Relaxed structures from a DFT study of SiCl4 adsorbed on amorphous Si2N2O with 1.7 NH2, 3.4 OH and 3.4 NH per nm²

They can include metastable forms and reference structures, such as a clean host or a free molecule. Learned potentials proposed many of the starting structures, and made any amorphous part.

A slab (Cl4H24N38O18Si36), relaxed in r2SCAN+rVV10 with the first 43 atoms held:
120
Lattice="10.922 0 0 0.0679 10.7905 0 0 0 33" pbc="T T F"
H 0.708 9.594 5
H 10.115 7.177 5.79
N 0.896 10.101 5.853
H 7.609 5.787 5.981
H 4.85 7.588 6.139
H 3.106 3.447 6.18
H 0.412 4.178 6.151
H 6.426 8.573 6.28
H 3.903 5.499 6.486
H 7.761 3.693 6.649
O 9.733 1.228 6.785
H 4.053 0.94 6.923
N 7.094 8.241 6.956
Si 10.594 10.637 6.956
N 2.712 3.195 7.079
Si 4.576 6.609 7.206
Si 7.427 6.565 7.23
Si 10.137 7.73 7.165
N 9.49 9.339 7.226
N 7.232 0.273 7.261
Si 1.631 9.395 7.302
H 3.095 9.39 7.338
N 7.762 3.068 7.436
Si 1.142 3.917 7.402
H 6.286 0.528 7.525
Si 8.35 1.5 7.583
N 0.922 7.84 7.628
Si 3.59 1.934 7.909
Si 7.85 9.495 7.861
N 6.018 6.035 8.082
N 8.939 6.819 8.06
N 0.775 10.541 8.269
N 3.588 7.161 8.469
O 0.424 2.97 8.571
N 1.164 5.246 8.554
Si 1.85 6.815 8.665
O 4.874 2.335 8.835
O 2.588 1.441 9.069
Si 8.107 3.356 9.133
N 8.503 1.684 9.304
N 9.365 4.446 9.44
Si 9.002 6.091 9.548
Si 0.161 4.258 9.594
Si 1.457 0.441 9.608
N 7.654 9.66 9.61
Si 6.164 5.468 9.731
N 6.687 3.829 9.953
Si 3.831 7.174 10.185
Si 7.767 0.538 10.258
Si 5.567 2.567 10.289
O 10.336 6.608 10.291
N 2.1 7.254 10.346
O 2.448 10.033 10.266
N 7.525 6.309 10.394
O 4.797 5.891 10.499
N 0.436 1.041 10.89
N 6.268 1.112 10.974
O 4.384 8.378 11.128
Si 1.803 8.78 11.063
N 0.132 9.109 11.074
O 4.594 3.361 11.296
N 0.424 4.021 11.321
Si 7.96 9.206 11.314
N 8.797 10.726 11.538
Si 10.425 7.639 11.554
Si 10.466 10.614 11.683
Si 0.836 2.422 11.869
Si 8.014 6.409 12.038
N 8.826 7.916 11.976
N 2.453 2.235 12.34
Si 5.915 0.171 12.445
N 6.624 9.328 12.398
Si 3.692 3.37 12.608
Si 3.977 8.973 12.647
Si 10.749 5.073 12.719
N 0.365 6.743 12.707
N 2.303 8.68 12.714
N 4.303 10.679 12.748
N 8.989 5.152 12.764
O 3.208 4.822 13.115
O 10.9 2.15 13.261
N 6.879 6.452 13.299
O 10.714 10.473 13.315
Si 3.247 1.125 13.416
O 6.594 0.959 13.724
Si 6.435 8.092 13.685
O 6.814 3.683 13.792
Si 1.375 7.674 13.779
N 4.387 2.408 13.879
N 4.767 8.189 13.923
Si 7.691 5.046 13.982
N 0.636 4.563 14.145
Si 0.332 0.883 14.228
Si 6.045 2.362 14.363
H 4.234 7.453 14.381
N 2.015 0.666 14.516
Si 2.266 5.016 14.467
H 10.789 9.093 14.526
H 0.348 3.695 14.565
N 2.36 6.685 14.779
O 0.517 8.488 14.907
O 7.359 8.493 14.982
H 7.438 9.439 15.136
H 2.27 10.704 15.171
H 3.379 3.4 15.472
N 8.06 5.218 15.623
H 9.548 1.05 15.653
O 10.508 0.997 15.662
O 2.843 4.167 15.727
H 2.224 6.923 15.756
H 8.487 6.086 15.92
N 6.397 2.314 16.032
H 8.43 4.434 16.139
H 6.335 3.182 16.545
H 6.051 1.551 16.594
Cl 4.593 10.105 16.805
Cl 5.085 6.837 17.161
Si 5.369 8.649 17.998
Cl 7.335 9.017 18.285
Cl 4.413 8.713 19.779

A slab (Cl4H24N38O18Si36), relaxed in r2SCAN+rVV10 with the first 43 atoms held:
120
Lattice="10.922 0 0 0.0679 10.7905 0 0 0 33" pbc="T T F"
H 0.708 9.594 5
H 10.115 7.177 5.79
N 0.896 10.101 5.853
H 7.609 5.787 5.981
H 4.85 7.588 6.139
H 3.106 3.447 6.18
H 0.412 4.178 6.151
H 6.426 8.573 6.28
H 3.903 5.499 6.486
H 7.761 3.693 6.649
O 9.733 1.228 6.785
H 4.053 0.94 6.923
N 7.094 8.241 6.956
Si 10.594 10.637 6.956
N 2.712 3.195 7.079
Si 4.576 6.609 7.206
Si 7.427 6.565 7.23
Si 10.137 7.73 7.165
N 9.49 9.339 7.226
N 7.232 0.273 7.261
Si 1.631 9.395 7.302
H 3.095 9.39 7.338
N 7.762 3.068 7.436
Si 1.142 3.917 7.402
H 6.286 0.528 7.525
Si 8.35 1.5 7.583
N 0.922 7.84 7.628
Si 3.59 1.934 7.909
Si 7.85 9.495 7.861
N 6.018 6.035 8.082
N 8.939 6.819 8.06
N 0.775 10.541 8.269
N 3.588 7.161 8.469
O 0.424 2.97 8.571
N 1.164 5.246 8.554
Si 1.85 6.815 8.665
O 4.874 2.335 8.835
O 2.588 1.441 9.069
Si 8.107 3.356 9.133
N 8.503 1.684 9.304
N 9.365 4.446 9.44
Si 9.002 6.091 9.548
Si 0.161 4.258 9.594
Si 1.458 0.441 9.607
N 7.65 9.657 9.613
Si 6.162 5.466 9.729
N 6.686 3.828 9.954
Si 3.834 7.178 10.186
Si 7.763 0.536 10.254
Si 5.566 2.565 10.291
O 10.338 6.607 10.288
N 2.103 7.257 10.347
O 2.451 10.037 10.268
N 7.523 6.31 10.389
O 4.796 5.893 10.499
N 0.432 1.041 10.886
N 6.265 1.107 10.969
O 4.39 8.381 11.132
Si 1.807 8.783 11.065
N 0.135 9.109 11.069
O 4.599 3.358 11.306
N 0.425 4.018 11.321
Si 7.958 9.213 11.327
Si 10.426 7.64 11.547
N 8.797 10.731 11.533
Si 10.464 10.614 11.677
Si 0.835 2.416 11.868
Si 8.006 6.416 12.03
N 8.828 7.916 11.972
N 2.451 2.23 12.334
N 6.639 9.34 12.433
Si 5.927 0.186 12.462
Si 3.681 3.373 12.609
Si 10.751 5.072 12.705
N 8.989 5.153 12.748
N 0.367 6.74 12.697
N 2.308 8.684 12.716
Si 3.986 8.978 12.653
N 4.313 10.686 12.763
O 3.181 4.823 13.11
O 10.903 2.149 13.264
N 6.885 6.454 13.297
O 10.713 10.469 13.305
Si 3.243 1.126 13.423
O 6.606 1.03 13.698
Si 6.445 8.097 13.713
Si 1.372 7.676 13.771
N 4.358 2.424 13.898
O 6.728 3.759 13.88
N 4.772 8.19 13.928
Si 7.718 5.048 13.974
Si 0.324 0.875 14.228
N 0.611 4.575 14.153
Si 6.011 2.38 14.389
H 4.238 7.455 14.386
N 2.006 0.658 14.512
H 0.334 3.689 14.545
Si 2.248 5.019 14.467
H 10.773 9.096 14.494
N 2.347 6.687 14.783
O 0.481 8.475 14.886
O 7.314 8.534 15.03
H 2.262 10.675 15.142
H 3.332 3.379 15.45
H 7.718 7.803 15.509
H 9.534 0.905 15.648
N 8.287 5.217 15.566
O 10.494 0.971 15.657
O 2.824 4.162 15.721
H 9.242 5.529 15.687
H 2.212 6.933 15.759
N 6.336 2.252 16.06
H 8.068 4.487 16.229
H 6.221 1.338 16.474
H 5.945 2.947 16.681
Cl 4.637 9.927 16.742
Cl 1.567 9.725 17.876
Cl 3.101 1.821 17.996
Si 3.359 10.607 18.165
Cl 4.081 10.139 19.996

A slab (Cl4H24N38O18Si36), relaxed in r2SCAN+rVV10 with the first 43 atoms held:
120
Lattice="10.922 0 0 0.0679 10.7905 0 0 0 33" pbc="T T F"
H 0.708 9.594 5
H 10.115 7.177 5.79
N 0.896 10.101 5.853
H 7.609 5.787 5.981
H 4.85 7.588 6.139
H 3.106 3.447 6.18
H 0.412 4.178 6.151
H 6.426 8.573 6.28
H 3.903 5.499 6.486
H 7.761 3.693 6.649
O 9.733 1.228 6.785
H 4.053 0.94 6.923
N 7.094 8.241 6.956
Si 10.594 10.637 6.956
N 2.712 3.195 7.079
Si 4.576 6.609 7.206
Si 7.427 6.565 7.23
Si 10.137 7.73 7.165
N 9.49 9.339 7.226
N 7.232 0.273 7.261
Si 1.631 9.395 7.302
H 3.095 9.39 7.338
N 7.762 3.068 7.436
Si 1.142 3.917 7.402
H 6.286 0.528 7.525
Si 8.35 1.5 7.583
N 0.922 7.84 7.628
Si 3.59 1.934 7.909
Si 7.85 9.495 7.861
N 6.018 6.035 8.082
N 8.939 6.819 8.06
N 0.775 10.541 8.269
N 3.588 7.161 8.469
O 0.424 2.97 8.571
N 1.164 5.246 8.554
Si 1.85 6.815 8.665
O 4.874 2.335 8.835
O 2.588 1.441 9.069
Si 8.107 3.356 9.133
N 8.503 1.684 9.304
N 9.365 4.446 9.44
Si 9.002 6.091 9.548
Si 0.161 4.258 9.594
Si 1.457 0.441 9.607
N 7.652 9.657 9.614
Si 6.162 5.467 9.729
N 6.686 3.828 9.954
Si 3.834 7.18 10.187
Si 7.765 0.536 10.254
Si 5.567 2.564 10.29
O 10.337 6.606 10.291
N 2.102 7.257 10.347
O 2.449 10.037 10.268
N 7.523 6.309 10.388
O 4.796 5.894 10.499
N 0.432 1.042 10.885
N 6.266 1.107 10.967
O 4.388 8.384 11.132
Si 1.804 8.783 11.064
N 0.132 9.109 11.068
O 4.601 3.36 11.305
N 0.423 4.019 11.322
Si 7.957 9.213 11.329
Si 10.423 7.641 11.55
N 8.797 10.731 11.536
Si 10.465 10.614 11.677
Si 0.835 2.417 11.869
Si 8.001 6.413 12.03
N 8.824 7.915 11.974
N 2.452 2.231 12.334
N 6.636 9.342 12.434
Si 5.928 0.19 12.461
Si 3.682 3.375 12.607
Si 10.75 5.074 12.706
N 0.364 6.743 12.701
N 2.306 8.687 12.715
Si 3.984 8.984 12.651
N 8.986 5.153 12.752
N 4.314 10.691 12.764
O 3.178 4.824 13.103
O 10.905 2.148 13.266
N 6.875 6.452 13.292
O 10.725 10.47 13.304
Si 3.245 1.132 13.425
O 6.612 1.041 13.689
Si 6.438 8.095 13.713
Si 1.373 7.679 13.773
N 4.362 2.43 13.896
O 6.733 3.772 13.943
N 4.766 8.2 13.929
Si 7.726 5.062 13.989
Si 0.33 0.875 14.231
N 0.609 4.576 14.155
Si 6.011 2.377 14.402
H 4.232 7.466 14.388
N 2.014 0.675 14.525
H 0.338 3.684 14.538
Si 2.25 5.019 14.464
H 10.786 9.104 14.511
N 2.348 6.686 14.779
O 0.493 8.478 14.896
O 7.303 8.509 15.041
H 2.278 10.739 15.205
H 3.341 3.381 15.438
H 7.81 7.786 15.431
N 8.347 5.292 15.554
H 9.333 5.508 15.632
H 9.541 0.884 15.654
O 10.5 0.961 15.66
O 2.832 4.16 15.715
H 2.223 6.929 15.755
N 6.308 2.193 16.071
H 8.056 4.681 16.302
H 6.233 1.266 16.462
H 5.953 2.874 16.726
Cl 5.117 6.578 17.023
Cl 4.674 9.873 17.008
Si 5.456 8.305 18.027
Cl 7.433 8.579 18.331
Cl 4.526 8.188 19.821

A slab (Cl4H24N38O18Si36), relaxed in r2SCAN+rVV10 with the first 43 atoms held:
120
Lattice="10.922 0 0 0.0679 10.7905 0 0 0 33" pbc="T T F"
H 0.708 9.594 5
H 10.115 7.177 5.79
N 0.896 10.101 5.853
H 7.609 5.787 5.981
H 4.85 7.588 6.139
H 3.106 3.447 6.18
H 0.412 4.178 6.151
H 6.426 8.573 6.28
H 3.903 5.499 6.486
H 7.761 3.693 6.649
O 9.733 1.228 6.785
H 4.053 0.94 6.923
N 7.094 8.241 6.956
Si 10.594 10.637 6.956
N 2.712 3.195 7.079
Si 4.576 6.609 7.206
Si 7.427 6.565 7.23
Si 10.137 7.73 7.165
N 9.49 9.339 7.226
N 7.232 0.273 7.261
Si 1.631 9.395 7.302
H 3.095 9.39 7.338
N 7.762 3.068 7.436
Si 1.142 3.917 7.402
H 6.286 0.528 7.525
Si 8.35 1.5 7.583
N 0.922 7.84 7.628
Si 3.59 1.934 7.909
Si 7.85 9.495 7.861
N 6.018 6.035 8.082
N 8.939 6.819 8.06
N 0.775 10.541 8.269
N 3.588 7.161 8.469
O 0.424 2.97 8.571
N 1.164 5.246 8.554
Si 1.85 6.815 8.665
O 4.874 2.335 8.835
O 2.588 1.441 9.069
Si 8.107 3.356 9.133
N 8.503 1.684 9.304
N 9.365 4.446 9.44
Si 9.002 6.091 9.548
Si 0.161 4.258 9.594
Si 1.457 0.441 9.607
N 7.652 9.656 9.614
Si 6.161 5.466 9.729
N 6.686 3.828 9.954
Si 3.834 7.18 10.187
Si 7.765 0.535 10.254
Si 5.568 2.564 10.29
O 10.336 6.606 10.292
N 2.102 7.257 10.347
O 2.449 10.036 10.269
N 7.522 6.309 10.386
O 4.796 5.893 10.499
N 0.432 1.042 10.886
N 6.265 1.106 10.964
O 4.388 8.383 11.134
Si 1.803 8.782 11.065
N 0.132 9.108 11.07
O 4.602 3.36 11.306
N 0.422 4.019 11.323
Si 7.956 9.213 11.329
N 8.797 10.73 11.536
Si 10.421 7.641 11.551
Si 10.465 10.615 11.678
Si 0.835 2.417 11.87
Si 7.998 6.412 12.029
N 8.822 7.913 11.975
N 2.453 2.232 12.334
N 6.636 9.342 12.434
Si 5.929 0.191 12.46
Si 3.682 3.376 12.607
Si 10.748 5.074 12.707
N 0.363 6.743 12.702
N 2.306 8.686 12.716
Si 3.983 8.985 12.653
N 8.983 5.152 12.754
N 4.314 10.693 12.763
O 3.177 4.825 13.104
O 10.906 2.149 13.267
N 6.867 6.449 13.285
O 10.726 10.47 13.305
Si 3.246 1.133 13.425
O 6.613 1.046 13.684
Si 6.437 8.093 13.712
Si 1.372 7.679 13.774
N 4.363 2.432 13.896
N 4.766 8.205 13.934
O 6.737 3.775 13.971
Si 7.725 5.07 13.994
Si 0.331 0.875 14.232
N 0.606 4.577 14.156
Si 6.011 2.375 14.409
H 4.232 7.47 14.392
N 2.016 0.676 14.526
H 0.337 3.682 14.536
Si 2.247 5.018 14.464
H 10.786 9.105 14.512
N 2.346 6.685 14.78
O 0.493 8.479 14.897
O 7.306 8.491 15.042
H 2.282 10.742 15.208
H 3.34 3.38 15.437
H 7.829 7.766 15.407
N 8.364 5.336 15.547
H 9.36 5.505 15.611
H 9.544 0.893 15.658
O 10.503 0.963 15.662
O 2.826 4.156 15.714
H 2.218 6.928 15.756
N 6.297 2.163 16.075
H 8.044 4.786 16.33
H 6.225 1.23 16.453
H 5.959 2.839 16.743
Cl 5.136 6.452 16.965
Cl 4.745 9.75 17.106
Si 5.519 8.127 18.041
Cl 7.505 8.35 18.324
Cl 4.616 7.939 19.843

A slab (Cl4H24N38O18Si36), relaxed in r2SCAN+rVV10 with the first 43 atoms held:
120
Lattice="10.922 0 0 0.0679 10.7905 0 0 0 33" pbc="T T F"
H 0.708 9.594 5
H 10.115 7.177 5.79
N 0.896 10.101 5.853
H 7.609 5.787 5.981
H 4.85 7.588 6.139
H 3.106 3.447 6.18
H 0.412 4.178 6.151
H 6.426 8.573 6.28
H 3.903 5.499 6.486
H 7.761 3.693 6.649
O 9.733 1.228 6.785
H 4.053 0.94 6.923
N 7.094 8.241 6.956
Si 10.594 10.637 6.956
N 2.712 3.195 7.079
Si 4.576 6.609 7.206
Si 7.427 6.565 7.23
Si 10.137 7.73 7.165
N 9.49 9.339 7.226
N 7.232 0.273 7.261
Si 1.631 9.395 7.302
H 3.095 9.39 7.338
N 7.762 3.068 7.436
Si 1.142 3.917 7.402
H 6.286 0.528 7.525
Si 8.35 1.5 7.583
N 0.922 7.84 7.628
Si 3.59 1.934 7.909
Si 7.85 9.495 7.861
N 6.018 6.035 8.082
N 8.939 6.819 8.06
N 0.775 10.541 8.269
N 3.588 7.161 8.469
O 0.424 2.97 8.571
N 1.164 5.246 8.554
Si 1.85 6.815 8.665
O 4.874 2.335 8.835
O 2.588 1.441 9.069
Si 8.107 3.356 9.133
N 8.503 1.684 9.304
N 9.365 4.446 9.44
Si 9.002 6.091 9.548
Si 0.161 4.258 9.594
Si 1.456 0.442 9.61
N 7.653 9.658 9.614
Si 6.158 5.465 9.725
N 6.686 3.83 9.955
Si 3.832 7.183 10.191
Si 7.765 0.538 10.257
Si 5.564 2.568 10.291
O 10.332 6.604 10.297
N 2.101 7.258 10.347
O 2.445 10.036 10.274
N 7.52 6.31 10.379
O 4.798 5.9 10.499
N 0.428 1.044 10.885
N 6.266 1.112 10.967
Si 1.798 8.781 11.07
N 0.126 9.107 11.066
O 4.383 8.378 11.152
O 4.593 3.379 11.292
N 0.412 4.015 11.327
Si 7.956 9.213 11.327
N 8.796 10.729 11.54
Si 10.419 7.641 11.555
Si 10.466 10.615 11.681
Si 0.832 2.413 11.877
Si 7.994 6.412 12.016
N 8.816 7.911 11.978
N 2.456 2.229 12.322
N 6.632 9.339 12.428
Si 5.935 0.197 12.463
Si 3.67 3.39 12.594
Si 10.738 5.071 12.705
N 0.355 6.74 12.703
N 2.298 8.683 12.722
Si 3.971 8.995 12.665
N 8.964 5.149 12.757
N 4.322 10.7 12.76
O 3.138 4.825 13.1
O 10.917 2.138 13.281
N 6.837 6.439 13.257
O 10.745 10.466 13.3
Si 3.261 1.146 13.421
O 6.633 1.045 13.685
Si 6.413 8.085 13.69
Si 1.363 7.674 13.786
N 4.376 2.458 13.869
Si 7.688 5.08 13.971
N 4.757 8.226 13.961
O 6.88 3.689 14.062
Si 0.363 0.859 14.239
N 0.565 4.585 14.167
H 4.228 7.489 14.427
N 2.046 0.677 14.519
Si 5.985 2.339 14.451
Si 2.216 5.01 14.472
H 10.761 9.088 14.539
H 0.298 3.696 14.561
N 2.338 6.677 14.789
O 0.478 8.463 14.905
O 7.371 8.356 15.001
H 2.27 0.035 15.272
H 3.323 3.376 15.449
H 9.395 5.504 15.525
N 8.379 5.629 15.537
H 8.216 6.648 15.553
H 7.15 9.107 15.559
O 10.583 0.894 15.687
H 9.631 0.999 15.745
O 2.752 4.115 15.708
H 2.204 6.915 15.766
N 5.93 1.989 16.107
Cl 5.796 5.51 16.521
H 6.781 1.763 16.602
H 5.373 2.581 16.709
Cl 8.981 3.293 16.862
Si 7.706 4.953 17.271
Cl 8.687 6.486 18.243
Cl 6.859 3.995 18.955

A slab (H24N38O18Si35), relaxed in r2SCAN+rVV10 with the first 43 atoms held:
115
Lattice="10.922 0 0 0.0679 10.7905 0 0 0 29" pbc="T T F"
H 0.708 9.594 5
H 10.115 7.177 5.79
N 0.896 10.101 5.853
H 7.609 5.787 5.981
H 4.85 7.588 6.139
H 3.106 3.447 6.18
H 0.412 4.178 6.151
H 6.426 8.573 6.28
H 3.903 5.499 6.486
H 7.761 3.693 6.649
O 9.733 1.228 6.785
H 4.053 0.94 6.923
N 7.094 8.241 6.956
Si 10.594 10.637 6.956
N 2.712 3.195 7.079
Si 4.576 6.609 7.206
Si 7.427 6.565 7.23
Si 10.137 7.73 7.165
N 9.49 9.339 7.226
N 7.232 0.273 7.261
Si 1.631 9.395 7.302
H 3.095 9.39 7.338
N 7.762 3.068 7.436
Si 1.142 3.917 7.402
H 6.286 0.528 7.525
Si 8.35 1.5 7.583
N 0.922 7.84 7.628
Si 3.59 1.934 7.909
Si 7.85 9.495 7.861
N 6.018 6.035 8.082
N 8.939 6.819 8.06
N 0.775 10.541 8.269
N 3.588 7.161 8.469
O 0.424 2.97 8.571
N 1.164 5.246 8.554
Si 1.85 6.815 8.665
O 4.874 2.335 8.835
O 2.588 1.441 9.069
Si 8.107 3.356 9.133
N 8.503 1.684 9.304
N 9.365 4.446 9.44
Si 9.002 6.091 9.548
Si 0.161 4.258 9.594
Si 1.458 0.439 9.609
N 7.653 9.661 9.61
Si 6.164 5.467 9.729
N 6.687 3.829 9.953
Si 3.831 7.172 10.188
Si 7.767 0.538 10.257
Si 5.567 2.568 10.288
O 10.335 6.609 10.292
N 2.101 7.254 10.347
O 2.449 10.032 10.268
N 7.524 6.309 10.392
O 4.795 5.888 10.497
N 0.434 1.04 10.889
N 6.268 1.113 10.973
O 4.386 8.366 11.143
Si 1.804 8.778 11.067
N 0.134 9.108 11.076
O 4.592 3.364 11.291
N 0.418 4.022 11.322
Si 7.958 9.208 11.316
N 8.797 10.727 11.538
Si 10.424 7.639 11.555
Si 10.465 10.613 11.683
Si 0.832 2.422 11.867
Si 8.008 6.412 12.035
N 8.824 7.916 11.974
N 2.45 2.236 12.332
Si 5.913 0.173 12.443
N 6.623 9.33 12.401
Si 3.685 3.374 12.601
Si 10.742 5.073 12.719
N 0.362 6.742 12.708
N 2.306 8.676 12.719
Si 3.979 8.973 12.657
N 4.301 10.681 12.741
N 8.981 5.155 12.765
O 3.198 4.823 13.11
O 10.899 2.148 13.26
N 6.867 6.456 13.291
O 10.715 10.471 13.314
Si 3.245 1.127 13.407
O 6.588 0.963 13.723
Si 6.441 8.098 13.692
O 6.814 3.685 13.802
Si 1.374 7.67 13.781
N 4.383 2.412 13.87
Si 7.682 5.056 13.984
N 4.774 8.218 13.955
N 0.626 4.564 14.145
Si 0.335 0.881 14.227
Si 6.036 2.365 14.36
H 4.247 7.474 14.409
N 2.018 0.667 14.511
Si 2.258 5.011 14.465
H 10.784 9.085 14.529
H 0.34 3.693 14.562
N 2.357 6.679 14.783
O 0.517 8.485 14.909
O 7.391 8.471 14.977
H 7.421 9.407 15.193
H 2.278 10.709 15.169
H 3.376 3.393 15.456
N 8.043 5.247 15.624
H 9.553 1.045 15.652
O 10.513 0.996 15.662
O 2.825 4.146 15.717
H 2.205 6.911 15.759
H 8.451 6.125 15.912
N 6.367 2.307 16.034
H 8.428 4.475 16.148
H 6.297 3.174 16.549
H 5.997 1.548 16.588
